Relaxed structures: Sr2PtPd3

One point defect at a time was put into Sr2PtPd3: Pd vacancy; Pt vacancy; H interstitial. The perfect cell has 24 atoms. Its lattice was held, and the atoms relaxed.

Sr2PtPd3 (R-3m), relaxed in PBEsol:
{"group": "R-3m", "cell": {"a": 5.503, "c": 13.407}, "sites": [["Pd", "9d", 0, 0.5, 0.5], ["Pt", "3a", 0, 0, 0], ["Sr", "6c", 0, 0, 0.3742]]}

Sr2PtPd3 (R-3m), relaxed in r2SCAN+D3(BJ)-ATM:
{"group": "R-3m", "cell": {"a": 5.533, "c": 13.502}, "sites": [["Pd", "9d", 0, 0.5, 0.5], ["Pt", "3a", 0, 0, 0], ["Sr", "6c", 0, 0, 0.3742]]}

A neutral Pd vacancy in Sr2PtPd3 (R-3m), 24-atom cell, relaxed in r2SCAN:
{"group": "C2/m", "cell": {"a": 11.078, "b": 11.109, "c": 7.844, "beta": 90.23}, "sites": [["Pd", "2a", 0, 0, 0], ["Pd", "4f", 0.25, 0.25, 0.5], ["Pd", "8j", 0.1253, 0.1259, 0.7511], ["Pd", "8j", 0.1276, 0.3765, 0.7502], ["Pt", "4h", 0, 0.2526, 0.5], ["Pt", "4i", 0.248, 0, 0.0047], ["Sr", "4i", 0.1223, 0.5, 0.3703], ["Sr", "4i", 0.1234, 0, 0.3758], ["Sr", "8j", 0.1256, 0.252, 0.1245]]}

A neutral Pd vacancy in Sr2PtPd3 (R-3m), 24-atom cell, relaxed in PBEsol:
{"group": "C2/m", "cell": {"a": 10.966, "b": 11.006, "c": 7.768, "beta": 90.29}, "sites": [["Pd", "2a", 0, 0, 0], ["Pd", "4f", 0.25, 0.25, 0.5], ["Pd", "8j", 0.1255, 0.126, 0.7513], ["Pd", "8j", 0.1278, 0.3766, 0.7499], ["Pt", "4h", 0, 0.2526, 0.5], ["Pt", "4i", 0.2478, 0, 0.0052], ["Sr", "4i", 0.1225, 0.5, 0.3704], ["Sr", "4i", 0.1233, 0, 0.376], ["Sr", "8j", 0.1254, 0.252, 0.1245]]}

A neutral Pd vacancy in Sr2PtPd3 (R-3m), 24-atom cell, relaxed in r2SCAN+D3(BJ)-ATM:
{"group": "C2/m", "cell": {"a": 11.038, "b": 11.065, "c": 7.815, "beta": 90.2}, "sites": [["Pd", "2a", 0, 0, 0], ["Pd", "4f", 0.25, 0.25, 0.5], ["Pd", "8j", 0.1253, 0.1258, 0.751], ["Pd", "8j", 0.127, 0.3765, 0.7507], ["Pt", "4h", 0, 0.2525, 0.5], ["Pt", "4i", 0.2485, 0, 0.0042], ["Sr", "4i", 0.1223, 0.5, 0.3702], ["Sr", "4i", 0.1236, 0, 0.3757], ["Sr", "8j", 0.1255, 0.2521, 0.1244]]}

A neutral Pt vacancy in Sr2PtPd3 (R-3m), 24-atom cell, relaxed in r2SCAN:
{"group": "R-3m", "cell": {"a": 11.109, "c": 13.548}, "sites": [["Pd", "18g", 0, 0.2517, 0.5], ["Pd", "18h", 0.0822, 0.1645, 0.1691], ["Pt", "9e", 0, 0.5, 0], ["Sr", "6c", 0, 0, 0.3755], ["Sr", "18h", 0.0013, 0.5007, 0.6256]]}

A neutral Pt vacancy in Sr2PtPd3 (R-3m), 24-atom cell, relaxed in PBEsol:
{"group": "R-3m", "cell": {"a": 11.006, "c": 13.407}, "sites": [["Pd", "18g", 0, 0.2518, 0.5], ["Pd", "18h", 0.0822, 0.1644, 0.1694], ["Pt", "9e", 0, 0.5, 0], ["Sr", "6c", 0, 0, 0.3758], ["Sr", "18h", 0.0016, 0.5008, 0.6256]]}

A neutral Pt vacancy in Sr2PtPd3 (R-3m), 24-atom cell, relaxed in r2SCAN+D3(BJ)-ATM:
{"group": "R-3m", "cell": {"a": 11.065, "c": 13.502}, "sites": [["Pd", "18g", 0, 0.2516, 0.5], ["Pd", "18h", 0.0822, 0.1644, 0.1686], ["Pt", "9e", 0, 0.5, 0], ["Sr", "6c", 0, 0, 0.3754], ["Sr", "18h", 0.0017, 0.5008, 0.6256]]}

A neutral H interstitial in Sr2PtPd3 (R-3m), 24-atom cell, relaxed in r2SCAN:
25
Lattice="-5.5545 3.2069 -4.5161 5.5545 3.2069 -4.5161 0 -6.4137 -4.5161" pbc="T T T"
Pt 0 0.023 -13.489
Pd 0 -1.561 -11.237
Pd -1.391 0.828 -11.233
Pd 1.391 0.828 -11.233
Sr -2.773 -1.558 -9.533
Sr 2.773 -1.558 -9.533
Sr 0 3.256 -9.54
Pt 0 -3.142 -8.893
Sr 0 0.064 -8.424
Pd -1.456 2.438 -6.772
Pd 1.456 2.438 -6.772
Pd 0 -4.771 -6.689
Pd -1.389 -2.352 -6.71
Pd 1.389 -2.352 -6.71
Pd -2.794 0.031 -6.732
Pd 2.794 0.031 -6.732
Pd -4.179 2.448 -6.725
Pd 4.179 2.448 -6.725
H 0 2.307 -5.798
Sr 0 -0.037 -4.986
Pt -2.766 -1.56 -4.476
Pt 2.766 -1.56 -4.476
Sr 0 -3.205 -3.899
Sr -2.77 1.655 -3.921
Sr 2.77 1.655 -3.921

A neutral H interstitial in Sr2PtPd3 (R-3m), 24-atom cell, relaxed in PBEsol:
25
Lattice="-5.5031 3.1772 -4.4688 5.5031 3.1772 -4.4688 0 -6.3544 -4.4688" pbc="T T T"
Pt 0 0.026 -13.348
Pd 0 -1.544 -11.119
Pd -1.378 0.823 -11.115
Pd 1.378 0.823 -11.115
Sr -2.747 -1.542 -9.435
Sr 2.747 -1.542 -9.435
Sr 0 3.228 -9.438
Pt 0 -3.104 -8.809
Sr 0 0.068 -8.331
Pd -2.766 0.034 -6.66
Pd 2.766 0.034 -6.66
Pd -4.14 2.426 -6.655
Pd -1.441 2.425 -6.7
Pd 1.441 2.425 -6.7
Pd 4.14 2.426 -6.655
Pd 0 -4.725 -6.625
Pd -1.376 -2.33 -6.64
Pd 1.376 -2.33 -6.64
H 0 2.229 -5.733
Sr 0 -0.048 -4.93
Pt -2.74 -1.545 -4.429
Pt 2.74 -1.545 -4.429
Sr 0 -3.178 -3.856
Sr -2.74 1.643 -3.881
Sr 2.74 1.643 -3.881

A neutral H interstitial in Sr2PtPd3 (R-3m), 24-atom cell, relaxed in r2SCAN+D3(BJ)-ATM:
25
Lattice="-5.5327 3.1943 -4.5008 5.5327 3.1943 -4.5008 0 -6.3886 -4.5008" pbc="T T T"
Pt 0 0.024 -13.443
Pd 0 -1.555 -11.198
Pd -1.385 0.825 -11.195
Pd 1.385 0.825 -11.195
Sr -2.762 -1.552 -9.502
Sr 2.762 -1.552 -9.502
Sr 0 3.244 -9.508
Pt 0 -3.13 -8.866
Sr 0 0.066 -8.394
Pd 0 -4.751 -6.668
Pd -1.383 -2.342 -6.688
Pd 1.383 -2.342 -6.688
Pd -2.783 0.032 -6.709
Pd 2.783 0.032 -6.709
Pd -4.162 2.439 -6.702
Pd -1.449 2.43 -6.749
Pd 1.449 2.43 -6.749
Pd 4.162 2.439 -6.702
H 0 2.281 -5.774
Sr 0 -0.041 -4.968
Pt -2.756 -1.553 -4.461
Pt 2.756 -1.553 -4.461
Sr 0 -3.193 -3.885
Sr -2.758 1.65 -3.908
Sr 2.758 1.65 -3.908
